Relaxed point defects in Rb2InAs7Ge4 (Cm)

Each is one defect in a periodic cell, named by the atoms that it adds and removes. Nearby atoms may have rearranged, and its site needn't be the most stable one. Unless it was free, the lattice is the bulk crystal's, which may come from another functional.

One In vacancy (As28Ge16In3Rb8, charge -1), loosely relaxed in r2SCAN:
55
Lattice="8.3225 5.7508 -0.0347 8.3225 -9.5847 -0.0347 -0.0041 -3.8339 -12.5203" pbc="T T T"
Rb 8.282 -9.561 -12.383
Rb 8.268 -5.747 -12.363
Rb 8.238 -1.921 -12.368
Rb 8.295 1.926 -12.344
Ge 12.702 -9.593 -11.619
Ge 12.695 -5.738 -11.567
Ge 4.367 -3.848 -11.556
Ge 4.315 -7.662 -11.432
As 11.184 -7.673 -11.217
As 2.818 -5.737 -11.15
As 2.855 -1.916 -11.223
As 11.146 -3.847 -11.143
Ge 6.357 -7.658 -9.97
Ge 14.718 -5.734 -10.048
Ge 6.372 -3.844 -9.998
Ge 6.393 -0.023 -10.05
Ge 11.705 -7.698 -8.794
Ge 3.275 -2.007 -8.776
Ge 3.281 -5.634 -8.727
Ge 11.694 -3.826 -8.744
As 14.131 -7.684 -8.593
As 5.721 -1.905 -8.554
As 5.725 -5.742 -8.497
As 14.116 -3.844 -8.523
As 10.512 -9.619 -7.814
As 10.558 -5.775 -7.764
As 10.526 -1.874 -7.787
As 2.183 -3.809 -7.641
Rb 7.833 -3.804 -6.329
Rb 7.738 -7.619 -6.193
Rb 16.089 -5.818 -6.181
Rb 7.804 0.01 -6.237
In 11.874 -5.765 -5.449
In 11.745 -1.575 -5.428
In 3.421 -0.355 -5.417
As 13.385 -3.649 -4.831
As 5.07 1.711 -4.801
As 4.998 -5.168 -4.675
As 4.993 -2.52 -4.678
As 9.723 -5.741 -3.771
As 9.877 1.915 -3.786
As 9.629 -9.646 -3.715
As 9.625 -1.836 -3.702
Ge 12.68 -3.782 -2.523
Ge 4.368 1.865 -2.492
Ge 4.266 -2.008 -2.394
Ge 12.596 0.097 -2.422
As 10.239 -7.691 -2.282
As 10.231 -3.801 -2.277
As 1.796 -1.977 -2.169
As 10.129 0.074 -2.193
As 13.694 -5.745 -1.407
As 13.69 -1.883 -1.347
As 5.378 -0.039 -1.325
As 5.315 -3.83 -1.144

One Ge vacancy (As28Ge15In4Rb8, charge -2), loosely relaxed in r2SCAN:
55
Lattice="8.3225 5.7508 -0.0347 8.3225 -9.5847 -0.0347 -0.0041 -3.8339 -12.5203" pbc="T T T"
Rb 8.303 -9.622 -12.331
Rb 8.098 -5.709 -12.185
Rb 0.055 -3.81 -12.248
Rb 8.172 -1.916 -12.142
Ge 12.654 -9.568 -11.548
Ge 4.324 -7.687 -11.516
Ge 12.628 -5.753 -11.547
Ge 4.631 -3.831 -11.256
As 11.108 -7.653 -11.203
As 2.859 -5.762 -11.19
As 11.104 -3.854 -11.194
As 2.87 -1.911 -11.178
Ge 6.354 -7.805 -9.999
Ge 14.638 -5.764 -10.017
Ge 6.352 0.131 -9.987
Ge 11.605 -7.664 -8.776
Ge 3.513 -5.769 -8.806
As 5.932 -5.755 -8.78
Ge 11.625 -3.851 -8.773
Ge 3.511 -1.898 -8.793
As 5.928 -1.923 -8.772
As 14.011 -7.605 -8.503
As 14.028 -3.908 -8.511
As 10.528 -9.639 -7.789
As 10.426 -5.751 -7.766
As 2.306 -3.837 -7.821
As 10.54 -1.871 -7.807
Rb 7.625 -3.821 -6.365
Rb 7.641 -7.645 -6.302
Rb 7.678 -0.021 -6.334
Rb 16.07 -5.753 -6.214
In 11.715 -5.755 -5.423
In 3.44 -3.823 -5.421
In 11.735 -1.911 -5.439
In 3.437 0 -5.396
As 5.062 -5.756 -4.756
As 13.366 -3.836 -4.795
As 5.089 -1.916 -4.783
As 5.07 1.934 -4.785
As 9.658 -9.571 -3.679
As 9.616 -5.753 -3.681
As 9.619 -1.906 -3.713
As 9.646 1.925 -3.712
Ge 12.645 -3.828 -2.492
Ge 4.402 -1.885 -2.459
Ge 12.648 0.002 -2.495
Ge 4.405 1.9 -2.454
As 10.268 -7.666 -2.185
As 10.188 -3.816 -2.205
As 1.938 -1.918 -2.165
As 10.189 0.012 -2.207
As 13.669 -5.728 -1.308
As 5.34 -3.847 -1.277
As 13.647 -1.916 -1.299
As 5.411 0.008 -1.276

One Ge vacancy (As28Ge15In4Rb8, charge -1, atomic moments summing to 0.5 μB), relaxed in r2SCAN:
55
Lattice="8.3225 5.7508 -0.0347 8.3225 -9.5847 -0.0347 -0.0041 -3.8339 -12.5203" pbc="T T T"
Rb 8.297 -9.596 -12.318
Rb 8.154 -5.719 -12.336
Rb 8.203 -1.916 -12.267
Rb 8.327 1.921 -12.323
Ge 12.649 -5.755 -11.57
Ge 12.681 -9.604 -11.549
Ge 4.333 -7.657 -11.538
Ge 4.658 -3.858 -11.385
As 11.145 -7.68 -11.208
As 2.885 -5.71 -11.208
As 11.133 -3.836 -11.206
As 2.92 -1.977 -11.182
Ge 14.661 -5.751 -10.055
Ge 6.337 -7.67 -9.989
Ge 6.355 0.012 -9.95
Ge 11.65 -7.667 -8.791
Ge 3.371 -5.759 -8.788
Ge 11.654 -3.835 -8.792
Ge 3.399 -1.911 -8.766
As 14.075 -7.62 -8.532
As 5.757 -5.847 -8.466
As 14.078 -3.864 -8.548
As 5.777 -1.806 -8.418
As 10.487 -9.591 -7.807
As 10.474 -5.749 -7.794
As 2.194 -3.833 -7.788
As 10.491 -1.913 -7.8
Rb 7.676 -3.832 -6.299
Rb 7.711 -7.682 -6.181
Rb 16.062 -5.739 -6.214
Rb 7.737 0.031 -6.164
In 11.733 -5.745 -5.44
In 3.429 -3.836 -5.435
In 11.745 -1.913 -5.448
In 3.433 0.004 -5.422
As 5.067 -5.751 -4.776
As 13.381 -3.835 -4.799
As 5.079 -1.922 -4.838
As 5.07 1.933 -4.805
As 9.661 -9.573 -3.694
As 9.634 -5.742 -3.698
As 9.627 -1.917 -3.716
As 9.661 1.924 -3.705
Ge 4.341 -5.745 -2.475
Ge 12.663 -3.844 -2.498
Ge 4.392 -1.902 -2.509
Ge 4.386 1.906 -2.488
As 10.257 -7.657 -2.206
As 10.209 -3.82 -2.211
As 1.941 -1.916 -2.174
As 10.212 0.001 -2.214
As 13.686 -5.751 -1.316
As 5.354 -3.839 -1.295
As 13.653 -1.92 -1.324
As 5.382 0 -1.338

One Ge vacancy (As28Ge15In4Rb8, charge +1, atomic moments summing to 0.5 μB), relaxed in r2SCAN:
55
Lattice="8.3225 5.7508 -0.0347 8.3225 -9.5847 -0.0347 -0.0041 -3.8339 -12.5203" pbc="T T T"
Rb 16.506 -7.661 -12.539
Rb 8.152 -9.553 -12.431
Rb 8.376 -1.852 -12.368
Rb 8.211 -5.686 -12.232
Ge 12.458 -9.52 -11.662
Ge 12.66 -5.738 -11.555
Ge 4.448 -7.627 -11.461
Ge 4.352 -3.501 -11.446
As 2.563 -1.823 -11.276
As 11.042 -7.579 -11.197
As 11.193 -3.77 -11.164
As 3.044 -5.597 -11.074
Ge 6.219 -0.099 -10.271
Ge 14.696 -5.892 -10.055
Ge 6.397 -7.774 -9.86
As 5.616 -2.462 -9.399
Ge 3.242 -1.987 -8.883
Ge 11.649 -7.707 -8.805
Ge 11.693 -3.865 -8.76
Ge 3.39 -5.765 -8.668
As 14.054 -7.863 -8.596
As 14.118 -4.014 -8.495
As 5.756 -6.053 -8.242
As 10.577 -9.662 -7.766
As 10.516 -5.788 -7.771
As 10.516 -1.937 -7.779
As 2.201 -3.86 -7.693
Rb 7.704 -3.812 -6.322
Rb 16.063 -5.794 -6.189
Rb 7.752 0.008 -6.176
Rb 7.814 -7.738 -6.043
In 11.779 -5.739 -5.419
In 11.762 -1.872 -5.411
In 3.515 -0.013 -5.378
In 3.495 -3.772 -5.338
As 13.391 -3.8 -4.81
As 5.108 1.936 -4.753
As 5.104 -5.727 -4.747
As 5.172 -1.886 -4.647
As 9.701 -9.594 -3.713
As 9.659 -5.709 -3.714
As 9.642 -1.847 -3.706
As 9.693 1.981 -3.664
Ge 12.642 -3.78 -2.528
Ge 4.372 1.977 -2.463
Ge 4.374 -5.702 -2.44
Ge 4.439 -1.852 -2.345
As 10.242 -7.649 -2.237
As 10.205 -3.775 -2.221
As 10.247 0.041 -2.188
As 1.978 -1.863 -2.146
As 13.616 -5.678 -1.324
As 13.662 -1.894 -1.313
As 5.419 -3.805 -1.231
As 5.45 0.129 -1.178

One As vacancy (As27Ge16In4Rb8, charge +1), relaxed in r2SCAN:
55
Lattice="8.3225 5.7508 -0.0347 8.3225 -9.5847 -0.0347 -0.0041 -3.8339 -12.5203" pbc="T T T"
Rb 8.298 -5.716 -12.521
Rb 8.359 -1.929 -12.485
Rb 8.303 1.881 -12.507
Rb 8.293 -9.553 -12.348
Ge 12.669 -9.611 -11.526
Ge 12.689 -5.736 -11.539
Ge 4.333 -3.853 -11.49
Ge 4.237 -7.642 -11.388
As 11.174 -7.666 -11.186
As 2.751 -5.698 -11.054
As 11.116 -3.863 -11.12
As 2.81 -1.945 -11.117
Ge 14.75 -5.763 -10.078
Ge 6.329 -7.613 -10.003
Ge 6.394 -3.844 -10.022
Ge 6.394 -0.053 -10.019
Ge 11.769 -7.685 -8.794
Ge 11.748 -3.853 -8.751
Ge 3.35 -1.959 -8.686
As 14.179 -7.684 -8.575
Ge 3.327 -5.695 -8.647
As 14.165 -3.84 -8.574
As 5.759 -5.712 -8.487
As 5.783 -1.956 -8.511
As 10.588 -9.582 -7.767
As 10.648 -5.783 -7.717
As 10.593 -1.927 -7.738
As 2.048 -3.82 -7.629
Rb 7.804 -7.604 -6.285
Rb 16.075 -5.702 -6.275
Rb 7.882 -3.87 -6.339
Rb 7.746 -0.117 -6.257
In 11.968 -5.76 -5.422
In 11.886 -1.797 -5.435
In 3.57 -0.109 -5.43
In 2.589 -3.829 -4.846
As 13.569 -3.727 -4.725
As 5.268 1.806 -4.686
As 5.062 -5.282 -4.618
As 5.062 -2.381 -4.623
As 9.726 -9.47 -3.875
As 9.713 -2.009 -3.85
As 9.803 -5.746 -3.779
As 1.68 -2.029 -2.7
As 10.014 0.125 -2.702
Ge 12.709 -3.808 -2.458
Ge 4.138 -1.991 -2.378
Ge 12.472 0.078 -2.401
Ge 4.381 1.884 -2.428
As 10.267 -7.649 -2.264
As 10.268 -3.844 -2.259
As 13.689 -5.763 -1.286
As 13.635 -1.823 -1.324
As 5.276 -0.095 -1.275
As 5.163 -3.823 -1.139

One As vacancy (As27Ge16In4Rb8, charge -1), loosely relaxed in r2SCAN:
55
Lattice="8.3225 5.7508 -0.0347 8.3225 -9.5847 -0.0347 -0.0041 -3.8339 -12.5203" pbc="T T T"
Rb 8.26 -9.492 -12.381
Rb 16.598 -7.591 -12.375
Ge 12.694 -5.747 -11.57
Ge 12.663 -9.598 -11.521
Ge 4.302 -7.665 -11.534
Ge 4.316 -3.829 -11.516
As 11.165 -7.658 -11.19
As 11.136 -3.859 -11.219
As 2.788 -5.741 -11.137
As 2.803 -1.924 -11.09
Ge 6.353 -7.643 -10.056
Ge 14.715 -5.752 -10.042
Ge 6.368 -3.823 -10.046
Ge 6.37 -0.029 -9.983
Ge 11.705 -7.678 -8.78
Ge 11.699 -3.854 -8.823
Ge 3.354 -5.755 -8.746
Ge 3.34 -1.955 -8.667
As 14.119 -3.827 -8.579
As 14.128 -7.665 -8.531
As 5.782 -5.741 -8.545
As 5.774 -1.949 -8.497
As 10.504 -9.581 -7.78
As 10.577 -5.756 -7.754
As 10.61 -1.947 -7.756
As 2.145 -3.897 -7.664
Rb 7.819 -7.669 -6.281
Rb 7.753 -3.82 -6.245
Rb 7.621 -0.092 -6.123
Rb 16.195 -5.818 -6.02
In 12.056 -1.982 -5.517
In 11.864 -5.758 -5.418
In 3.289 0.004 -5.314
In 3.282 -4.14 -5.198
As 5.328 -5.778 -4.794
As 13.591 -3.927 -4.751
As 4.756 -2.032 -4.664
As 5.077 1.827 -4.703
As 9.846 -1.932 -3.978
As 9.725 -5.597 -3.735
As 9.51 -9.335 -3.633
As 10.239 0.289 -2.983
Ge 4.349 -5.705 -2.559
Ge 12.747 -3.795 -2.488
Ge 3.958 -1.863 -2.396
Ge 4.303 1.964 -2.418
As 10.297 -3.693 -2.28
As 1.542 -1.706 -2.269
As 10.19 -7.444 -2.183
As 13.682 -5.721 -1.27
As 5.186 -3.73 -1.322
As 13.682 -1.825 -1.326
As 5.223 -0.011 -1.29
Rb 8.249 -1.81 -0.115
Rb 8.333 1.931 -0.045

One As vacancy (As27Ge16In4Rb8, charge -3), loosely relaxed in r2SCAN:
55
Lattice="8.3225 5.7508 -0.0347 8.3225 -9.5847 -0.0347 -0.0041 -3.8339 -12.5203" pbc="T T T"
Rb 16.467 -7.656 -12.585
Rb 8.243 -1.897 -12.444
Ge 12.719 -9.631 -11.628
Ge 12.701 -5.715 -11.624
Ge 4.398 -7.661 -11.541
Ge 4.409 -3.844 -11.538
As 11.205 -7.684 -11.244
As 2.881 -5.747 -11.16
As 11.184 -3.81 -11.18
As 2.866 -1.942 -11.168
Ge 14.718 -5.741 -10.1
Ge 6.435 -7.671 -10.048
Ge 6.44 -3.857 -10.027
Ge 6.39 -0.003 -10.03
Ge 11.695 -7.659 -8.83
Ge 11.705 -3.827 -8.773
Ge 3.405 -1.926 -8.769
Ge 3.4 -5.767 -8.74
As 14.124 -7.661 -8.579
As 14.143 -3.831 -8.582
As 5.84 -5.761 -8.522
As 5.838 -1.933 -8.522
As 10.565 -9.593 -7.794
As 10.551 -5.756 -7.783
As 10.545 -1.912 -7.762
As 2.24 -3.836 -7.747
Rb 15.914 -5.705 -6.152
Rb 7.786 0.001 -6.119
Rb 7.634 -7.71 -5.993
Rb 7.847 -3.865 -5.938
In 3.457 -3.828 -5.374
In 3.479 -0.007 -5.393
In 11.648 -5.771 -5.301
In 11.625 -1.912 -5.274
As 5.05 -5.766 -4.732
As 5.124 -1.925 -4.745
As 5.083 1.924 -4.735
As 13.221 -3.836 -4.6
As 9.681 -9.679 -3.748
As 9.658 2.029 -3.738
As 9.616 -5.897 -3.577
As 9.594 -1.798 -3.536
Ge 12.662 0.01 -2.453
Ge 11.989 -3.841 -2.366
Ge 4.419 -1.923 -2.434
Ge 4.376 1.91 -2.418
As 10.235 -7.779 -2.286
As 10.2 0.116 -2.279
As 1.958 -1.906 -2.218
As 13.637 -5.732 -1.371
As 13.601 -1.932 -1.371
As 5.425 -3.827 -1.28
As 5.435 -0.023 -1.279
Rb 8.329 -5.708 -0.196
Rb 8.443 -1.974 -0.083

One As vacancy (As27Ge16In4Rb8, charge -2, atomic moments summing to 0.6 μB), loosely relaxed in r2SCAN:
55
Lattice="8.3225 5.7508 -0.0347 8.3225 -9.5847 -0.0347 -0.0041 -3.8339 -12.5203" pbc="T T T"
Rb 16.496 -7.658 -12.546
Rb 8.255 -1.896 -12.422
Ge 12.728 -9.623 -11.603
Ge 12.716 -5.724 -11.605
Ge 4.413 -7.665 -11.538
Ge 4.415 -3.841 -11.531
As 11.207 -7.68 -11.23
As 2.893 -5.752 -11.165
As 11.198 -3.814 -11.191
As 2.874 -1.939 -11.164
Ge 14.733 -5.74 -10.082
Ge 6.454 -7.677 -10.044
Ge 6.451 -3.858 -10.024
Ge 6.405 0 -10.014
Ge 11.704 -7.657 -8.821
Ge 11.713 -3.827 -8.786
Ge 3.412 -1.928 -8.765
Ge 3.413 -5.765 -8.748
As 14.129 -7.66 -8.565
As 14.144 -3.828 -8.571
As 5.848 -5.766 -8.527
As 5.84 -1.938 -8.52
As 10.562 -9.59 -7.801
As 10.53 -5.745 -7.81
As 2.236 -3.842 -7.758
As 10.534 -1.917 -7.792
Rb 15.984 -5.715 -6.203
Rb 7.782 0.015 -6.167
Rb 7.677 -7.713 -6.065
Rb 7.833 -3.856 -5.99
In 3.441 -3.845 -5.393
In 3.459 0.008 -5.407
In 11.554 -5.767 -5.326
In 11.533 -1.922 -5.297
As 5.055 -5.819 -4.718
As 5.129 -1.924 -4.746
As 5.083 1.973 -4.723
As 13.23 -3.839 -4.547
As 9.688 -9.669 -3.747
As 9.662 2.016 -3.747
As 9.569 -5.902 -3.588
As 9.542 -1.773 -3.561
Ge 4.405 -1.919 -2.431
Ge 12.66 -0.006 -2.433
Ge 4.363 1.925 -2.399
As 10.229 -7.765 -2.277
Ge 11.999 -3.836 -2.322
As 10.202 0.109 -2.276
As 1.953 -1.913 -2.225
As 13.625 -1.937 -1.354
As 13.647 -5.73 -1.35
As 5.422 -3.828 -1.292
As 5.427 -0.015 -1.285
Rb 8.33 -5.711 -0.151
Rb 8.443 -1.984 -0.062

One interstitial Rb atom (As28Ge16In4Rb9, charge +1), relaxed in r2SCAN:
57
Lattice="8.3225 5.7508 -0.0347 8.3225 -9.5847 -0.0347 -0.0041 -3.8339 -12.5203" pbc="T T T"
Rb 8.25 -9.588 -12.378
Rb 8.237 -5.729 -12.381
Rb 8.333 -1.921 -12.196
Rb 8.289 1.922 -12.222
Ge 12.638 -5.76 -11.561
Ge 12.531 -9.583 -11.451
Ge 4.378 -7.671 -11.533
Ge 4.377 -3.826 -11.509
As 11.06 -7.634 -11.174
As 2.863 -5.748 -11.185
As 11.15 -3.823 -11.225
As 2.778 -1.969 -11.121
Ge 6.38 -7.684 -9.998
Ge 14.631 -5.74 -10.037
Ge 6.379 -3.844 -9.97
Ge 6.288 -0.003 -10.005
Ge 11.622 -7.638 -8.787
Ge 3.373 -5.774 -8.772
Ge 11.626 -3.829 -8.804
Ge 3.359 -1.944 -8.736
As 14.029 -7.675 -8.554
As 5.78 -5.773 -8.506
As 14.035 -3.819 -8.546
As 5.769 -1.921 -8.493
As 10.545 -9.586 -7.773
As 10.459 -5.737 -7.788
As 10.476 -1.903 -7.815
As 2.268 -3.873 -7.699
Rb 16.227 -5.76 -6.844
Rb 7.738 -7.699 -6.207
Rb 7.761 -3.841 -6.214
Rb 7.754 0.021 -6.214
In 3.559 -0.06 -5.456
In 11.707 -5.746 -5.441
In 3.634 -3.843 -5.422
In 11.697 -1.858 -5.445
As 13.298 -3.801 -4.804
As 5.236 -1.911 -4.752
As 5.042 1.93 -4.776
As 5.156 -5.819 -4.746
As 9.817 -9.578 -3.774
As 9.866 1.907 -3.751
As 9.607 -5.755 -3.703
As 9.595 -1.858 -3.709
Rb 7.234 3.845 -3.384
Ge 4.403 -5.766 -2.457
Ge 12.574 -3.81 -2.484
Ge 4.495 -1.91 -2.458
Ge 4.301 1.916 -2.448
As 10.196 -7.682 -2.22
As 10.142 -3.801 -2.234
As 2.059 -1.906 -2.196
As 10.279 0.014 -2.204
As 5.42 -3.857 -1.273
As 13.666 -1.955 -1.298
As 5.392 0.051 -1.264
As 13.457 -5.732 -1.182

One interstitial In atom (As28Ge16In5Rb8, charge +1), relaxed in r2SCAN:
57
Lattice="8.3225 5.7508 -0.0347 8.3225 -9.5847 -0.0347 -0.0041 -3.8339 -12.5203" pbc="T T T"
Rb 8.331 1.912 -12.35
Rb 8.317 -9.542 -12.283
Rb 8.321 -1.952 -12.286
Ge 12.767 -9.606 -11.554
Ge 12.7 -5.765 -11.558
Ge 4.398 -7.661 -11.536
Ge 4.416 -3.839 -11.533
As 11.201 -7.694 -11.213
As 2.894 -5.747 -11.176
As 11.176 -3.856 -11.186
As 2.912 -1.923 -11.164
Ge 14.73 -5.772 -10.056
Ge 6.375 -7.593 -9.959
Ge 6.442 -0.005 -9.971
In 8.842 -5.716 -9.943
Ge 6.372 -3.863 -9.915
Ge 11.745 -7.707 -8.798
Ge 3.317 -5.749 -8.752
Ge 11.78 -3.807 -8.798
Ge 3.395 -1.927 -8.747
As 14.202 -3.829 -8.555
As 14.149 -7.667 -8.529
As 5.817 -1.909 -8.463
As 5.721 -5.747 -8.41
As 10.543 -9.587 -7.794
As 10.551 -1.948 -7.778
As 10.651 -5.753 -7.748
As 2.198 -3.823 -7.747
Rb 16.091 -5.752 -6.204
Rb 7.776 0.006 -6.176
Rb 7.782 -7.679 -6.114
Rb 7.755 -3.806 -6.086
In 3.478 -3.827 -5.405
In 11.848 -1.92 -5.447
In 3.443 0.003 -5.384
In 11.833 -5.743 -5.33
As 5.133 -5.736 -4.767
As 13.492 -3.827 -4.783
As 5.102 -1.904 -4.754
As 5.117 1.893 -4.749
As 9.655 -9.57 -3.688
As 9.69 -5.74 -3.692
As 9.742 -1.929 -3.729
As 9.684 1.928 -3.727
Ge 4.386 -5.772 -2.483
Ge 12.775 -3.829 -2.483
Ge 4.344 -1.919 -2.469
Ge 4.366 1.941 -2.461
As 10.249 -7.656 -2.194
As 10.33 -3.841 -2.218
As 1.906 -1.919 -2.179
As 10.281 0.02 -2.246
As 13.757 -5.765 -1.316
As 5.343 -3.856 -1.304
As 13.733 -1.901 -1.298
As 5.342 0.02 -1.302
Rb 7.982 -1.923 -0.688

One interstitial In atom (As28Ge16In5Rb8, charge +3), relaxed in r2SCAN:
57
Lattice="8.3225 5.7508 -0.0347 8.3225 -9.5847 -0.0347 -0.0041 -3.8339 -12.5203" pbc="T T T"
Rb 8.365 -5.762 -12.253
Rb 8.34 -1.976 -12.266
Rb 8.346 -9.597 -12.228
Rb 8.308 1.884 -12.24
Ge 12.818 -9.648 -11.612
Ge 12.815 -5.792 -11.628
Ge 4.426 -7.689 -11.507
Ge 4.415 -3.871 -11.485
As 11.291 -7.718 -11.34
As 11.261 -3.895 -11.26
As 2.891 -5.779 -11.179
As 2.92 -1.942 -11.219
Ge 6.432 -7.67 -9.959
Ge 14.777 -5.816 -10.024
Ge 6.451 -0.095 -9.96
Ge 6.324 -3.845 -9.845
Ge 11.736 -7.753 -8.922
Ge 11.788 -3.904 -8.855
Ge 3.325 -5.772 -8.769
Ge 3.303 -1.932 -8.798
As 14.13 -7.746 -8.565
As 14.181 -3.879 -8.553
As 5.718 -5.817 -8.417
As 5.692 -1.912 -8.416
As 10.323 -9.586 -8.05
As 10.595 -5.84 -7.882
As 10.536 -2.011 -7.872
As 2.117 -3.845 -7.823
In 8.239 -3.965 -7.69
Rb 16.038 -5.866 -6.284
Rb 7.906 -0.179 -6.328
Rb 7.727 -7.564 -6.195
In 11.755 -5.907 -5.487
In 3.324 -3.757 -5.463
In 11.74 -2.052 -5.508
In 2.816 0.055 -5.518
As 4.976 -5.748 -4.883
As 13.475 -3.985 -4.863
As 4.913 -1.417 -4.721
As 5.06 1.419 -4.714
Rb 7.248 -3.709 -4.082
As 9.815 -1.874 -3.653
As 9.627 1.941 -3.678
As 9.782 -5.847 -3.646
As 9.357 -9.558 -3.535
Ge 4.389 -5.751 -2.5
Ge 12.799 -3.894 -2.531
Ge 4.265 -1.827 -2.378
Ge 4.379 1.789 -2.388
As 10.372 -3.866 -2.187
As 10.305 0.042 -2.176
As 10.255 -7.716 -2.112
As 1.816 -1.906 -2.128
As 13.805 -5.844 -1.4
As 13.802 -1.924 -1.412
As 5.35 -3.791 -1.314
As 5.453 -0.052 -1.197

One interstitial In atom (As28Ge16In5Rb8, charge -1), relaxed in r2SCAN:
57
Lattice="8.3225 5.7508 -0.0347 8.3225 -9.5847 -0.0347 -0.0041 -3.8339 -12.5203" pbc="T T T"
Rb 8.375 -9.541 -12.399
Rb 8.266 -5.725 -12.308
Rb 8.31 -1.95 -12.321
Rb 8.343 1.931 -12.343
Ge 12.586 -9.574 -11.463
Ge 4.414 -7.667 -11.495
Ge 12.738 -5.742 -11.523
Ge 4.374 -3.831 -11.484
As 11.214 -3.829 -11.17
As 11.154 -7.6 -11.114
As 2.884 -5.762 -11.114
As 2.811 -1.955 -11.077
Ge 6.43 -7.678 -9.969
Ge 14.736 -5.726 -9.998
Ge 6.399 -3.827 -9.962
Ge 6.345 -0.003 -10.006
Ge 11.71 -3.828 -8.759
Ge 11.725 -7.629 -8.733
Ge 3.433 -5.77 -8.723
Ge 3.385 -1.931 -8.696
As 14.137 -7.678 -8.522
As 5.848 -5.761 -8.471
As 14.121 -3.802 -8.495
As 5.808 -1.907 -8.474
As 10.558 -9.554 -7.781
As 10.576 -5.727 -7.701
As 2.269 -3.885 -7.693
As 10.577 -1.911 -7.741
Rb 16.324 -5.732 -6.782
Rb 7.752 -3.805 -6.137
Rb 7.853 -7.65 -5.964
Rb 7.671 0.049 -6.044
In 11.869 -1.899 -5.415
In 11.746 -5.686 -5.304
In 3.439 -3.873 -5.297
In 3.313 -0.072 -5.309
As 5.153 -5.739 -4.684
As 13.497 -3.837 -4.684
As 5.058 -1.924 -4.72
As 4.942 1.88 -4.643
As 9.729 -1.866 -3.752
As 9.662 -5.542 -3.604
As 1.213 -0.28 -3.603
As 9.698 1.829 -3.582
In 7.103 3.67 -3.428
As 9.914 -7.609 -2.401
Ge 4.388 -5.782 -2.389
Ge 12.651 -3.763 -2.396
Ge 4.356 -1.931 -2.408
Ge 4.044 1.9 -2.387
As 10.218 -3.61 -2.181
As 10.261 -0.149 -2.183
As 1.918 -2.047 -2.124
As 5.408 -3.841 -1.252
As 5.282 0.054 -1.269
As 13.5 -5.777 -1.242
As 13.801 -1.916 -1.244

One interstitial In atom (As28Ge16In5Rb8, charge -3), loosely relaxed in r2SCAN:
57
Lattice="8.3225 5.7508 -0.0347 8.3225 -9.5847 -0.0347 -0.0041 -3.8339 -12.5203" pbc="T T T"
Rb 8.466 -5.844 -12.464
Rb 8.266 1.878 -12.365
Rb 8.44 -1.931 -12.221
Ge 12.726 -5.741 -11.589
Ge 12.972 -9.708 -11.495
Ge 4.384 -7.665 -11.498
Ge 4.556 -3.843 -11.503
As 11.319 -7.719 -11.186
As 2.952 -5.689 -11.163
As 11.204 -3.847 -11.149
As 3.009 -1.945 -11.128
Ge 6.425 -7.662 -9.995
Ge 14.758 -5.751 -10.034
Ge 6.539 -3.888 -9.93
Ge 6.547 0.007 -9.853
Ge 11.731 -7.657 -8.774
Ge 3.402 -5.736 -8.749
Ge 11.696 -3.849 -8.748
Ge 3.482 -1.946 -8.728
As 14.136 -3.838 -8.555
As 14.137 -7.599 -8.498
As 5.824 -5.786 -8.465
As 5.901 -1.972 -8.438
As 10.485 -1.891 -7.885
As 10.654 -9.606 -7.755
As 10.528 -5.778 -7.765
As 2.275 -3.815 -7.703
Rb 7.69 0.157 -6.381
Rb 7.669 -7.734 -6.098
Rb 15.923 -5.679 -6.083
Rb 7.845 -3.859 -6.116
In 11.571 -1.725 -5.437
In 3.63 0.001 -5.397
In 11.584 -5.821 -5.267
In 3.505 -3.786 -5.331
As 13.073 -3.742 -4.79
As 5.118 -5.741 -4.717
As 5.22 -1.928 -4.681
As 5.125 1.99 -4.639
As 9.768 -9.723 -3.888
As 9.41 -1.168 -3.945
As 9.688 2.024 -3.7
As 9.531 -6.05 -3.596
As 9.446 -3.449 -2.994
Ge 11.993 -3.659 -2.614
Ge 4.386 -5.717 -2.42
Ge 4.425 -1.886 -2.39
Ge 4.488 1.799 -2.302
As 10.282 -8.066 -2.204
As 1.96 -1.819 -2.231
As 10.27 0.234 -2.218
As 13.478 -2.018 -1.421
As 5.386 -3.81 -1.244
As 5.611 -0.088 -1.229
In 10.803 -5.436 -1.125
As 5.696 3.548 -1.109
Rb 7.69 -5.874 -0.09

One interstitial Ge atom (As28Ge17In4Rb8, charge +2), relaxed in r2SCAN:
57
Lattice="8.3225 5.7508 -0.0347 8.3225 -9.5847 -0.0347 -0.0041 -3.8339 -12.5203" pbc="T T T"
Rb 8.32 1.913 -12.371
Rb 8.311 -1.916 -12.261
Rb 8.309 -9.557 -12.249
Ge 12.758 -9.594 -11.599
Ge 4.442 -7.644 -11.564
Ge 12.7 -5.779 -11.598
Ge 4.555 -3.861 -11.578
As 11.175 -7.692 -11.277
As 2.976 -5.715 -11.194
As 11.211 -3.836 -11.213
As 3.008 -1.986 -11.184
Ge 14.709 -5.791 -10.065
Ge 6.415 0.049 -9.983
Ge 6.362 -7.541 -9.855
Ge 8.753 -5.577 -9.875
Ge 6.42 -3.946 -9.778
Ge 11.67 -7.729 -8.868
Ge 11.755 -3.769 -8.826
Ge 3.44 -1.961 -8.764
Ge 3.266 -5.732 -8.745
As 14.075 -7.646 -8.524
As 14.193 -3.86 -8.545
As 5.874 -1.886 -8.457
As 5.65 -5.762 -8.294
As 10.532 -9.645 -7.857
As 10.488 -5.738 -7.917
As 10.491 -1.933 -7.806
As 2.176 -3.8 -7.747
Rb 16.053 -5.773 -6.163
Rb 7.747 -7.718 -6.061
Rb 7.739 0.045 -6.117
Rb 7.741 -3.795 -6.035
In 11.772 -1.895 -5.452
In 3.466 -3.832 -5.402
In 3.376 -0.03 -5.407
In 11.614 -5.741 -5.339
As 13.36 -3.87 -4.864
As 5.112 -5.754 -4.776
As 5.086 -1.894 -4.772
As 4.981 1.929 -4.84
As 9.621 -9.599 -3.666
As 9.687 -1.905 -3.704
As 9.684 1.926 -3.706
As 9.546 -5.748 -3.626
Ge 4.381 -5.772 -2.487
Ge 12.726 -3.851 -2.531
Ge 4.361 -1.919 -2.483
Ge 4.336 1.94 -2.506
As 10.223 -7.677 -2.18
As 10.288 -3.832 -2.208
As 1.919 -1.929 -2.16
As 10.276 0.025 -2.22
As 13.744 -5.772 -1.367
As 5.414 0.029 -1.382
As 5.386 -3.853 -1.327
As 13.718 -1.931 -1.347
Rb 8.034 -1.917 -0.56
